Relaxed structures from a DFT study of an adlayer of C6H6 on Ru(10-15)

They can include metastable forms and reference structures, such as a clean host or a free molecule. Learned potentials proposed many of the starting structures, and made any amorphous part.

A slab (C12H12Ru100), relaxed in rev-vdW-DF2 with the first 50 atoms held:
124
Lattice="14.2115 0 0 -6.4626 11.9131 0 0 0 25" pbc="T T F"
Ru 7.378 0.919 6
Ru 6.086 3.301 6
Ru 4.793 5.684 6
Ru 3.501 8.067 6
Ru 2.208 10.449 6
Ru 0.273 0.148 6.134
Ru -1.02 2.53 6.134
Ru -2.312 4.913 6.134
Ru -3.605 7.296 6.134
Ru -4.897 9.678 6.134
Ru 4.793 1.058 6.803
Ru 3.501 3.441 6.803
Ru 2.208 5.824 6.803
Ru 0.916 8.206 6.803
Ru -0.377 10.589 6.803
Ru 11.899 0.287 6.937
Ru 10.607 2.67 6.937
Ru 9.314 5.053 6.937
Ru 8.022 7.435 6.937
Ru 6.729 9.818 6.937
Ru 2.208 1.198 7.607
Ru 0.916 3.581 7.607
Ru -0.377 5.963 7.607
Ru -1.669 8.346 7.607
Ru -2.962 10.729 7.607
Ru 9.314 0.427 7.741
Ru 8.022 2.81 7.741
Ru 6.729 5.192 7.741
Ru 5.437 7.575 7.741
Ru 4.144 9.957 7.741
Ru -0.377 1.338 8.411
Ru -1.669 3.72 8.411
Ru -2.962 6.103 8.411
Ru -4.254 8.485 8.411
Ru -5.547 10.868 8.411
Ru 6.729 0.567 8.544
Ru 5.437 2.949 8.544
Ru 4.144 5.332 8.544
Ru 2.852 7.714 8.544
Ru 1.559 10.097 8.544
Ru 11.25 1.477 9.214
Ru 9.957 3.86 9.214
Ru 8.665 6.242 9.214
Ru 7.372 8.625 9.214
Ru 6.08 11.008 9.214
Ru 4.144 0.706 9.348
Ru 2.852 3.089 9.348
Ru 1.559 5.471 9.348
Ru 0.267 7.854 9.348
Ru -1.026 10.237 9.348
Ru 8.677 1.627 10.006
Ru 7.383 3.999 10.003
Ru 6.083 6.382 10.006
Ru 4.786 8.767 10.028
Ru 3.503 11.153 10.016
Ru 1.573 0.854 10.121
Ru 0.278 3.232 10.11
Ru -1.012 5.618 10.122
Ru -2.317 8.001 10.122
Ru -3.599 10.371 10.124
Ru 6.08 1.758 10.792
Ru 4.788 4.141 10.793
Ru 3.496 6.523 10.779
Ru 2.202 8.905 10.778
Ru 0.907 11.289 10.791
Ru 13.169 0.984 10.934
Ru 11.882 3.357 10.936
Ru 10.59 5.74 10.92
Ru 9.308 8.136 10.927
Ru 7.996 10.511 10.922
Ru 3.476 1.893 11.65
Ru 0.877 6.643 11.618
Ru -0.411 9.035 11.645
Ru 9.295 3.503 11.739
Ru 2.175 4.263 11.65
Ru 7.988 5.883 11.731
Ru 6.709 8.255 11.714
Ru 5.423 10.651 11.728
Ru -1.688 11.413 11.652
Ru 10.582 1.116 11.751
Ru 0.87 2.02 12.332
Ru -0.417 4.399 12.33
Ru -1.686 6.755 12.315
Ru -4.304 11.586 12.31
Ru -2.994 9.171 12.447
Ru 7.979 1.249 12.465
Ru 6.684 3.627 12.467
Ru 5.408 5.989 12.453
Ru 2.796 10.799 12.455
Ru 4.128 8.406 12.567
Ru 12.584 2.199 13.086
Ru 11.311 4.56 13.076
Ru 9.953 6.916 13.113
Ru 8.655 9.356 13.119
Ru 7.407 11.764 13.075
Ru 5.491 1.429 13.227
Ru 4.206 3.772 13.224
Ru 0.295 11.003 13.222
Ru 2.87 6.093 13.281
Ru 1.501 8.618 13.284
C 4.676 7.876 14.742
C -2.597 8.515 14.721
C 4.012 9.135 14.739
C -3.221 9.785 14.706
H 5.768 7.859 14.787
H -1.506 8.46 14.772
H 4.614 10.046 14.792
H -2.6 10.682 14.776
C -4.643 9.902 15.029
C 3.955 6.665 15.125
C -3.365 7.32 15.052
C 2.603 9.221 15.12
C 9.432 7.422 15.252
C 8.794 8.72 15.26
H -2.821 6.455 15.441
C 2.553 6.742 15.384
C 1.879 8.02 15.39
H -5 10.864 15.403
H 4.536 5.827 15.516
H 2.238 10.174 15.506
H 8.889 6.574 15.675
H 7.808 8.811 15.724
H 2.049 5.894 15.856
H 0.906 8.083 15.887

A slab (C12H12Ru100), relaxed in rev-vdW-DF2 with the first 50 atoms held:
124
Lattice="14.2115 0 0 -6.4626 11.9131 0 0 0 25" pbc="T T F"
Ru 7.378 0.919 6
Ru 6.086 3.301 6
Ru 4.793 5.684 6
Ru 3.501 8.067 6
Ru 2.208 10.449 6
Ru 0.273 0.148 6.134
Ru -1.02 2.53 6.134
Ru -2.312 4.913 6.134
Ru -3.605 7.296 6.134
Ru -4.897 9.678 6.134
Ru 4.793 1.058 6.803
Ru 3.501 3.441 6.803
Ru 2.208 5.824 6.803
Ru 0.916 8.206 6.803
Ru -0.377 10.589 6.803
Ru 11.899 0.287 6.937
Ru 10.607 2.67 6.937
Ru 9.314 5.053 6.937
Ru 8.022 7.435 6.937
Ru 6.729 9.818 6.937
Ru 2.208 1.198 7.607
Ru 0.916 3.581 7.607
Ru -0.377 5.963 7.607
Ru -1.669 8.346 7.607
Ru -2.962 10.729 7.607
Ru 9.314 0.427 7.741
Ru 8.022 2.81 7.741
Ru 6.729 5.192 7.741
Ru 5.437 7.575 7.741
Ru 4.144 9.957 7.741
Ru -0.377 1.338 8.411
Ru -1.669 3.72 8.411
Ru -2.962 6.103 8.411
Ru -4.254 8.485 8.411
Ru -5.547 10.868 8.411
Ru 6.729 0.567 8.544
Ru 5.437 2.949 8.544
Ru 4.144 5.332 8.544
Ru 2.852 7.714 8.544
Ru 1.559 10.097 8.544
Ru 11.25 1.477 9.214
Ru 9.957 3.86 9.214
Ru 8.665 6.242 9.214
Ru 7.372 8.625 9.214
Ru 6.08 11.008 9.214
Ru 4.144 0.706 9.348
Ru 2.852 3.089 9.348
Ru 1.559 5.471 9.348
Ru 0.267 7.854 9.348
Ru -1.026 10.237 9.348
Ru 8.667 1.622 9.998
Ru 7.382 4.005 10.007
Ru 6.089 6.386 10.018
Ru 4.792 8.768 10.034
Ru 3.502 11.149 10.018
Ru 1.57 0.854 10.12
Ru 0.275 3.229 10.123
Ru -1.017 5.614 10.123
Ru -2.308 7.999 10.122
Ru -3.596 10.381 10.108
Ru 6.083 1.758 10.792
Ru 4.792 4.14 10.789
Ru 3.494 6.523 10.779
Ru 2.204 8.909 10.776
Ru 0.909 11.291 10.79
Ru 13.174 0.989 10.947
Ru 11.894 3.37 10.924
Ru 10.597 5.738 10.948
Ru 9.291 8.131 10.935
Ru 8.003 10.503 10.934
Ru 2.174 4.263 11.644
Ru 0.874 6.646 11.617
Ru -0.411 9.032 11.642
Ru 10.578 1.106 11.72
Ru 3.477 1.887 11.65
Ru 9.281 3.501 11.719
Ru 8.005 5.883 11.739
Ru 6.715 8.265 11.738
Ru 5.424 10.656 11.727
Ru -1.689 11.416 11.654
Ru 0.91 1.996 12.331
Ru -0.39 4.419 12.327
Ru -1.705 6.825 12.331
Ru -3.011 9.171 12.333
Ru -4.288 11.546 12.324
Ru 7.973 1.243 12.466
Ru 6.684 3.626 12.467
Ru 5.405 5.986 12.457
Ru 2.792 10.798 12.457
Ru 4.123 8.403 12.566
Ru 12.589 2.19 13.149
Ru 11.284 4.592 13.146
Ru 9.991 6.999 13.08
Ru 8.706 9.354 13.088
Ru 7.443 11.709 13.08
Ru 5.491 1.439 13.231
Ru 4.198 3.772 13.22
Ru 0.287 10.995 13.222
Ru 2.868 6.092 13.281
Ru 1.502 8.609 13.283
C 4.67 7.859 14.749
C 4.017 9.123 14.743
H 5.762 7.837 14.802
H 4.629 10.026 14.797
C 11.14 2.108 14.935
H 9.329 3.342 14.92
C 10.42 3.373 14.924
H 10.553 1.188 14.956
C -0.976 3.304 15.099
C -1.701 4.576 15.102
C 3.939 6.653 15.128
C 2.608 9.219 15.118
C 12.521 2.085 15.3
H 0.101 3.327 15.276
C 11.095 4.576 15.291
H -1.133 5.488 15.293
C 2.535 6.743 15.384
C 1.872 8.027 15.391
H 4.512 5.814 15.526
H 2.245 10.177 15.497
H 13.002 1.196 15.711
H 10.564 5.441 15.691
H 2.027 5.902 15.866
H 0.895 8.102 15.878

A slab (C18H18Ru100), relaxed in rev-vdW-DF2 with the first 50 atoms held:
136
Lattice="14.2115 0 0 -6.4626 11.9131 0 0 0 25" pbc="T T F"
Ru 7.378 0.919 6
Ru 6.086 3.301 6
Ru 4.793 5.684 6
Ru 3.501 8.067 6
Ru 2.208 10.449 6
Ru 0.273 0.148 6.134
Ru -1.02 2.53 6.134
Ru -2.312 4.913 6.134
Ru -3.605 7.296 6.134
Ru -4.897 9.678 6.134
Ru 4.793 1.058 6.803
Ru 3.501 3.441 6.803
Ru 2.208 5.824 6.803
Ru 0.916 8.206 6.803
Ru -0.377 10.589 6.803
Ru 11.899 0.287 6.937
Ru 10.607 2.67 6.937
Ru 9.314 5.053 6.937
Ru 8.022 7.435 6.937
Ru 6.729 9.818 6.937
Ru 2.208 1.198 7.607
Ru 0.916 3.581 7.607
Ru -0.377 5.963 7.607
Ru -1.669 8.346 7.607
Ru -2.962 10.729 7.607
Ru 9.314 0.427 7.741
Ru 8.022 2.81 7.741
Ru 6.729 5.192 7.741
Ru 5.437 7.575 7.741
Ru 4.144 9.957 7.741
Ru -0.377 1.338 8.411
Ru -1.669 3.72 8.411
Ru -2.962 6.103 8.411
Ru -4.254 8.485 8.411
Ru -5.547 10.868 8.411
Ru 6.729 0.567 8.544
Ru 5.437 2.949 8.544
Ru 4.144 5.332 8.544
Ru 2.852 7.714 8.544
Ru 1.559 10.097 8.544
Ru 11.25 1.477 9.214
Ru 9.957 3.86 9.214
Ru 8.665 6.242 9.214
Ru 7.372 8.625 9.214
Ru 6.08 11.008 9.214
Ru 4.144 0.706 9.348
Ru 2.852 3.089 9.348
Ru 1.559 5.471 9.348
Ru 0.267 7.854 9.348
Ru -1.026 10.237 9.348
Ru 8.673 1.629 10.007
Ru 7.384 4.002 10.006
Ru 6.085 6.385 10.006
Ru 4.785 8.764 10.024
Ru 3.498 11.151 10.01
Ru 1.573 0.854 10.138
Ru 0.277 3.228 10.118
Ru -1.008 5.618 10.128
Ru -2.308 7.997 10.112
Ru -3.6 10.381 10.131
Ru 6.086 1.759 10.791
Ru 4.789 4.142 10.789
Ru 3.499 6.524 10.776
Ru 2.205 8.907 10.778
Ru 0.912 11.29 10.789
Ru 13.186 0.992 10.936
Ru 11.886 3.35 10.949
Ru 10.591 5.751 10.924
Ru 9.295 8.128 10.914
Ru 7.995 10.517 10.942
Ru 3.475 1.892 11.649
Ru 2.174 4.273 11.644
Ru 0.882 6.652 11.61
Ru -0.402 9.039 11.641
Ru 10.573 1.122 11.721
Ru 9.291 3.505 11.732
Ru 7.987 5.889 11.747
Ru 6.703 8.268 11.713
Ru 5.413 10.635 11.701
Ru -1.69 11.417 11.65
Ru 0.919 2.046 12.335
Ru -0.425 4.438 12.32
Ru -1.684 6.756 12.326
Ru -4.302 11.563 12.329
Ru -2.99 9.155 12.361
Ru 7.979 1.25 12.467
Ru 6.684 3.627 12.469
Ru 5.411 5.988 12.451
Ru 2.795 10.799 12.455
Ru 4.126 8.398 12.57
Ru 11.298 4.592 13.062
Ru 9.969 6.906 13.12
Ru 8.72 9.355 13.127
Ru 7.391 11.761 13.136
Ru 5.484 1.433 13.225
Ru 12.577 2.245 13.191
Ru 4.205 3.775 13.222
Ru 0.3 11.009 13.223
Ru 2.862 6.083 13.28
Ru 1.501 8.62 13.284
C -2.845 9.228 14.57
C 3.991 9.075 14.747
H -1.954 9.853 14.71
H 10.815 0.191 14.761
H -1.676 7.397 14.826
C -2.695 7.806 14.777
C 4.646 7.811 14.754
H 5.738 7.786 14.804
H 4.604 9.973 14.806
C 11.78 0.679 14.917
C -4.142 9.824 14.895
C -0.011 1.989 15.012
H 0.951 2.515 15.002
C 3.912 6.609 15.139
C 2.584 9.18 15.13
C 6.498 11.775 15.122
C 0.006 0.544 15.174
C 11.766 2.071 15.219
C -3.785 6.993 15.221
C 9.113 7.568 15.237
H -4.132 10.883 15.156
C -1.19 2.753 15.279
C 8.952 9.009 15.257
H 10.823 2.582 15.422
C 2.506 6.701 15.383
C 1.844 7.987 15.386
H -1.121 3.808 15.549
H 4.482 5.767 15.538
H 2.231 10.135 15.525
H 6.385 10.763 15.516
H 0.882 0.089 15.635
H 10.608 5.999 15.64
H 8.276 6.947 15.56
H 8.103 9.437 15.796
H 1.992 5.859 15.855
H 0.867 8.06 15.874

A slab (C18H18Ru100), relaxed in rev-vdW-DF2 with the first 50 atoms held:
136
Lattice="14.2115 0 0 -6.4626 11.9131 0 0 0 25" pbc="T T F"
Ru 7.378 0.919 6
Ru 6.086 3.301 6
Ru 4.793 5.684 6
Ru 3.501 8.067 6
Ru 2.208 10.449 6
Ru 0.273 0.148 6.134
Ru -1.02 2.53 6.134
Ru -2.312 4.913 6.134
Ru -3.605 7.296 6.134
Ru -4.897 9.678 6.134
Ru 4.793 1.058 6.803
Ru 3.501 3.441 6.803
Ru 2.208 5.824 6.803
Ru 0.916 8.206 6.803
Ru -0.377 10.589 6.803
Ru 11.899 0.287 6.937
Ru 10.607 2.67 6.937
Ru 9.314 5.053 6.937
Ru 8.022 7.435 6.937
Ru 6.729 9.818 6.937
Ru 2.208 1.198 7.607
Ru 0.916 3.581 7.607
Ru -0.377 5.963 7.607
Ru -1.669 8.346 7.607
Ru -2.962 10.729 7.607
Ru 9.314 0.427 7.741
Ru 8.022 2.81 7.741
Ru 6.729 5.192 7.741
Ru 5.437 7.575 7.741
Ru 4.144 9.957 7.741
Ru -0.377 1.338 8.411
Ru -1.669 3.72 8.411
Ru -2.962 6.103 8.411
Ru -4.254 8.485 8.411
Ru -5.547 10.868 8.411
Ru 6.729 0.567 8.544
Ru 5.437 2.949 8.544
Ru 4.144 5.332 8.544
Ru 2.852 7.714 8.544
Ru 1.559 10.097 8.544
Ru 11.25 1.477 9.214
Ru 9.957 3.86 9.214
Ru 8.665 6.242 9.214
Ru 7.372 8.625 9.214
Ru 6.08 11.008 9.214
Ru 4.144 0.706 9.348
Ru 2.852 3.089 9.348
Ru 1.559 5.471 9.348
Ru 0.267 7.854 9.348
Ru -1.026 10.237 9.348
Ru 8.673 1.618 9.998
Ru 7.377 4 10.012
Ru 6.081 6.381 10.021
Ru 4.789 8.769 10.012
Ru 3.507 11.153 10.005
Ru 1.577 0.855 10.131
Ru 0.274 3.234 10.12
Ru -1.015 5.62 10.136
Ru -2.311 8.001 10.142
Ru -3.602 10.383 10.11
Ru 6.082 1.757 10.788
Ru 4.794 4.143 10.777
Ru 3.497 6.522 10.779
Ru 2.205 8.909 10.788
Ru 0.913 11.29 10.789
Ru 13.174 0.99 10.946
Ru 11.896 3.364 10.93
Ru 9.305 8.125 10.923
Ru 8.001 10.514 10.917
Ru 10.592 5.731 10.95
Ru 3.474 1.885 11.638
Ru 2.175 4.258 11.62
Ru 0.886 6.648 11.639
Ru -1.679 11.424 11.648
Ru 10.579 1.1 11.721
Ru 9.282 3.505 11.715
Ru 7.999 5.878 11.713
Ru 6.709 8.257 11.726
Ru -0.401 9.039 11.654
Ru 5.419 10.645 11.733
Ru 0.91 2.005 12.325
Ru -0.386 4.415 12.326
Ru -1.694 6.782 12.328
Ru -4.303 11.577 12.318
Ru -2.994 9.182 12.396
Ru 7.978 1.243 12.464
Ru 6.701 3.605 12.455
Ru 4.087 8.418 12.456
Ru 2.811 10.776 12.464
Ru 5.419 6.027 12.568
Ru 12.602 2.179 13.144
Ru 9.993 6.98 13.137
Ru 8.603 9.335 13.103
Ru 7.428 11.743 13.067
Ru 5.501 1.39 13.221
Ru 11.302 4.57 13.166
Ru 1.571 8.613 13.218
Ru 0.338 10.973 13.23
Ru 4.166 3.71 13.288
Ru 2.793 6.229 13.282
C -2.757 9.039 14.644
C 5.961 5.545 14.741
C 5.251 6.779 14.743
C -3.625 10.166 14.7
H -3.183 11.17 14.702
H 7.053 5.567 14.788
H 5.817 7.712 14.781
H -1.683 9.204 14.767
H 9.405 2.96 14.86
C 10.489 3.075 14.923
H 10.793 0.909 14.978
C 11.297 1.876 14.954
C -3.299 7.717 14.991
C -0.928 3.257 15.09
C 5.279 4.309 15.12
C -1.751 4.466 15.138
C 3.842 6.818 15.127
C -5.014 10.027 15.07
H 0.151 3.367 15.222
C 8.639 8.718 15.25
C 12.685 1.977 15.29
C 11.046 4.332 15.293
C 9.513 7.564 15.256
C 3.879 4.337 15.395
H -1.252 5.399 15.406
C 3.157 5.59 15.385
H -2.597 6.99 15.399
H -5.546 10.914 15.428
H 5.889 3.486 15.499
H 3.449 7.756 15.524
H 13.254 1.127 15.672
H 10.431 5.111 15.738
H 7.645 8.623 15.69
H 9.147 6.665 15.759
H 3.414 3.477 15.886
H 2.175 5.619 15.866

A slab (C18H18Ru100), relaxed in rev-vdW-DF2 with the first 50 atoms held:
136
Lattice="14.2115 0 0 -6.4626 11.9131 0 0 0 25" pbc="T T F"
Ru 7.378 0.919 6
Ru 6.086 3.301 6
Ru 4.793 5.684 6
Ru 3.501 8.067 6
Ru 2.208 10.449 6
Ru 0.273 0.148 6.134
Ru -1.02 2.53 6.134
Ru -2.312 4.913 6.134
Ru -3.605 7.296 6.134
Ru -4.897 9.678 6.134
Ru 4.793 1.058 6.803
Ru 3.501 3.441 6.803
Ru 2.208 5.824 6.803
Ru 0.916 8.206 6.803
Ru -0.377 10.589 6.803
Ru 11.899 0.287 6.937
Ru 10.607 2.67 6.937
Ru 9.314 5.053 6.937
Ru 8.022 7.435 6.937
Ru 6.729 9.818 6.937
Ru 2.208 1.198 7.607
Ru 0.916 3.581 7.607
Ru -0.377 5.963 7.607
Ru -1.669 8.346 7.607
Ru -2.962 10.729 7.607
Ru 9.314 0.427 7.741
Ru 8.022 2.81 7.741
Ru 6.729 5.192 7.741
Ru 5.437 7.575 7.741
Ru 4.144 9.957 7.741
Ru -0.377 1.338 8.411
Ru -1.669 3.72 8.411
Ru -2.962 6.103 8.411
Ru -4.254 8.485 8.411
Ru -5.547 10.868 8.411
Ru 6.729 0.567 8.544
Ru 5.437 2.949 8.544
Ru 4.144 5.332 8.544
Ru 2.852 7.714 8.544
Ru 1.559 10.097 8.544
Ru 11.25 1.477 9.214
Ru 9.957 3.86 9.214
Ru 8.665 6.242 9.214
Ru 7.372 8.625 9.214
Ru 6.08 11.008 9.214
Ru 4.144 0.706 9.348
Ru 2.852 3.089 9.348
Ru 1.559 5.471 9.348
Ru 0.267 7.854 9.348
Ru -1.026 10.237 9.348
Ru 8.674 1.618 10
Ru 7.375 4.002 10.009
Ru 6.08 6.382 10.02
Ru 4.791 8.768 10.015
Ru 3.506 11.153 10.006
Ru 1.575 0.854 10.132
Ru 0.274 3.233 10.118
Ru -1.014 5.618 10.137
Ru -2.307 7.994 10.132
Ru -3.602 10.387 10.11
Ru 6.081 1.758 10.789
Ru 4.793 4.144 10.777
Ru 3.496 6.522 10.778
Ru 2.206 8.91 10.788
Ru 0.914 11.289 10.79
Ru 13.167 0.99 10.95
Ru 11.902 3.364 10.936
Ru 10.591 5.734 10.947
Ru 9.293 8.124 10.913
Ru 8.006 10.509 10.924
Ru 3.476 1.883 11.638
Ru 2.174 4.255 11.62
Ru 0.884 6.645 11.641
Ru -1.679 11.425 11.647
Ru 10.584 1.103 11.715
Ru 9.275 3.507 11.708
Ru 8.002 5.876 11.713
Ru 6.713 8.257 11.732
Ru -0.399 9.036 11.652
Ru 5.418 10.643 11.732
Ru 0.892 1.999 12.328
Ru -0.362 4.422 12.331
Ru -1.71 6.761 12.337
Ru -4.309 11.581 12.33
Ru -2.997 9.187 12.351
Ru 7.975 1.246 12.463
Ru 6.703 3.606 12.454
Ru 4.088 8.416 12.457
Ru 2.811 10.775 12.466
Ru 5.419 6.029 12.568
Ru 11.295 4.542 13.139
Ru 10.013 6.981 13.132
Ru 8.624 9.349 13.119
Ru 7.425 11.737 13.066
Ru 5.502 1.39 13.221
Ru 12.599 2.167 13.187
Ru 1.571 8.613 13.217
Ru 0.341 10.973 13.231
Ru 4.167 3.71 13.286
Ru 2.79 6.228 13.283
C -2.774 9.271 14.543
H 9.727 1.906 14.681
C 5.957 5.55 14.742
C 5.246 6.784 14.742
H -1.758 9.666 14.666
C -3.871 10.183 14.736
H 7.049 5.571 14.792
H 5.81 7.719 14.782
H -3.647 11.258 14.778
C 10.685 2.395 14.876
C -2.993 7.86 14.862
C -1.059 3.613 15.114
C 10.695 3.818 15.101
C 5.274 4.314 15.12
C 3.837 6.823 15.126
H -2.1 7.279 15.105
C 11.813 1.575 15.159
H -0.077 4.098 15.154
C -2.237 4.455 15.215
C -5.151 9.729 15.19
H 11.68 0.502 15.309
C -1.123 2.204 15.324
C 9.93 7.385 15.261
C 8.82 8.316 15.258
C 3.873 4.342 15.392
H 9.768 4.305 15.409
C 3.152 5.595 15.385
H 5.883 3.491 15.499
H 3.444 7.761 15.524
H -0.24 1.644 15.635
H 8.35 10.439 15.624
H -2.128 5.44 15.667
H 7.863 7.969 15.651
H 9.83 6.449 15.815
H 3.407 3.482 15.881
H 2.172 5.626 15.871

A slab (C18H18Ru100), relaxed in rev-vdW-DF2 with the first 50 atoms held:
136
Lattice="14.2115 0 0 -6.4626 11.9131 0 0 0 25" pbc="T T F"
Ru 7.378 0.919 6
Ru 6.086 3.301 6
Ru 4.793 5.684 6
Ru 3.501 8.067 6
Ru 2.208 10.449 6
Ru 0.273 0.148 6.134
Ru -1.02 2.53 6.134
Ru -2.312 4.913 6.134
Ru -3.605 7.296 6.134
Ru -4.897 9.678 6.134
Ru 4.793 1.058 6.803
Ru 3.501 3.441 6.803
Ru 2.208 5.824 6.803
Ru 0.916 8.206 6.803
Ru -0.377 10.589 6.803
Ru 11.899 0.287 6.937
Ru 10.607 2.67 6.937
Ru 9.314 5.053 6.937
Ru 8.022 7.435 6.937
Ru 6.729 9.818 6.937
Ru 2.208 1.198 7.607
Ru 0.916 3.581 7.607
Ru -0.377 5.963 7.607
Ru -1.669 8.346 7.607
Ru -2.962 10.729 7.607
Ru 9.314 0.427 7.741
Ru 8.022 2.81 7.741
Ru 6.729 5.192 7.741
Ru 5.437 7.575 7.741
Ru 4.144 9.957 7.741
Ru -0.377 1.338 8.411
Ru -1.669 3.72 8.411
Ru -2.962 6.103 8.411
Ru -4.254 8.485 8.411
Ru -5.547 10.868 8.411
Ru 6.729 0.567 8.544
Ru 5.437 2.949 8.544
Ru 4.144 5.332 8.544
Ru 2.852 7.714 8.544
Ru 1.559 10.097 8.544
Ru 11.25 1.477 9.214
Ru 9.957 3.86 9.214
Ru 8.665 6.242 9.214
Ru 7.372 8.625 9.214
Ru 6.08 11.008 9.214
Ru 4.144 0.706 9.348
Ru 2.852 3.089 9.348
Ru 1.559 5.471 9.348
Ru 0.267 7.854 9.348
Ru -1.026 10.237 9.348
Ru 8.668 1.621 10.01
Ru 7.381 4.012 10.007
Ru 6.091 6.385 10.005
Ru 4.793 8.767 10.006
Ru 3.493 11.146 10.024
Ru 1.57 0.851 10.132
Ru 0.281 3.236 10.138
Ru -1.015 5.611 10.118
Ru -2.301 8.001 10.129
Ru -3.599 10.379 10.112
Ru 6.082 1.76 10.789
Ru 4.794 4.142 10.791
Ru 3.497 6.524 10.789
Ru 2.207 8.907 10.775
Ru 0.913 11.29 10.779
Ru 13.165 0.986 10.941
Ru 11.894 3.374 10.936
Ru 10.594 5.733 10.949
Ru 9.299 8.133 10.923
Ru 8.003 10.511 10.913
Ru 2.182 4.274 11.649
Ru 0.882 6.655 11.644
Ru -0.41 9.035 11.61
Ru -1.693 11.422 11.64
Ru 10.585 1.105 11.701
Ru 3.481 1.886 11.65
Ru 9.28 3.504 11.721
Ru 7.999 5.887 11.732
Ru 6.695 8.272 11.748
Ru 5.411 10.651 11.712
Ru 0.869 2.032 12.329
Ru -0.373 4.429 12.336
Ru -1.718 6.82 12.32
Ru -2.975 9.139 12.326
Ru -4.283 11.539 12.36
Ru 7.965 1.268 12.455
Ru 6.687 3.633 12.467
Ru 5.392 6.01 12.469
Ru 4.118 8.37 12.452
Ru 2.835 10.783 12.569
Ru 12.563 2.231 13.136
Ru 10.005 6.974 13.062
Ru 8.674 9.287 13.118
Ru 7.429 11.736 13.129
Ru 5.471 1.478 13.223
Ru 4.192 3.816 13.225
Ru 11.285 4.628 13.191
Ru 2.913 6.157 13.222
Ru 1.572 8.466 13.281
Ru 0.211 11.002 13.284
C -4.13 11.631 14.566
H 3.215 0.356 14.701
C 3.365 10.207 14.747
C 2.7 11.466 14.744
H 9.77 0.455 14.804
H 9.53 2.573 14.767
H -2.934 9.816 14.803
C -3.959 10.211 14.763
H 4.458 10.191 14.796
C 1.028 0.294 14.895
C 10.495 3.063 14.92
C -1.299 4.377 15.006
H -0.338 4.905 14.993
C 11.677 2.248 15.125
C 2.641 8.999 15.133
C 1.294 11.56 15.13
H 1.024 1.351 15.164
C -1.279 2.932 15.171
C 10.478 4.455 15.222
C -5.035 9.38 15.208
C 7.854 9.935 15.239
C -2.479 5.14 15.277
C 7.672 11.374 15.258
H 9.535 4.964 15.426
C 1.236 9.08 15.385
C 0.563 10.36 15.385
H 7.397 0.598 15.527
H 11.565 1.236 15.522
H -2.412 6.194 15.549
H 3.219 8.16 15.526
H -0.401 2.481 15.632
H 9.379 8.389 15.626
H 7.031 9.303 15.577
H 6.82 11.792 15.8
H 0.732 8.235 15.864
H -0.414 10.425 15.873
